Relaxed surfaces of ScInTe3 (Cmc21)

Miller indices refer to the conventional cell with roughly a = 4.3 Å, b = 22.8 Å, c = 7.1 Å. A slab's termination, or an adsorbate's site, needn't be the most stable one. Unless it was free, the lattice is the bulk crystal's, which may come from another functional.

A (010) slab (2 In, 2 Sc and 6 Te atoms), relaxed in r2SCAN:
10
Lattice="4.2781 0 0 0 7.0663 0 0 0 23.2496" pbc="T T F"
Te 0 5.262 7.411
Te 2.139 2.148 8.4
In 2.139 6.495 8.735
Sc 0 3.523 9.802
Te 2.139 5.089 11.198
Te 0 1.556 12.052
Sc 2.139 7.056 13.447
In 0 2.961 14.515
Te 0 5.681 14.85
Te 2.139 1.729 15.839

A (010) slab with CO added as an adsorbate (1 C, 4 In, 1 O, 4 Sc and 12 Te atoms), relaxed in r2SCAN with the first 10 atoms held:
22
Lattice="4.2781 7.0663 0 -4.2781 7.0663 0 0 0 23.2496" pbc="T T F"
Te 0 5.262 6.161
Te 0 12.328 6.161
Te -2.139 9.214 7.15
Te 2.139 9.214 7.15
In -2.139 6.495 7.485
In 2.139 6.495 7.485
Sc 0 3.523 8.552
Sc 0 10.589 8.552
Te -2.139 5.089 9.948
Te 2.139 5.089 9.948
Te 0.001 1.548 10.799
Te 0.002 8.615 10.799
Sc -2.137 7.055 12.201
Sc 2.141 7.055 12.202
In 0.002 2.945 13.266
In 0.003 10.012 13.266
Te 0.001 5.663 13.57
Te 0.002 12.73 13.57
Te -2.136 8.794 14.606
Te 2.141 8.794 14.607
O -1.968 10.134 18.626
C -1.927 9.264 19.34
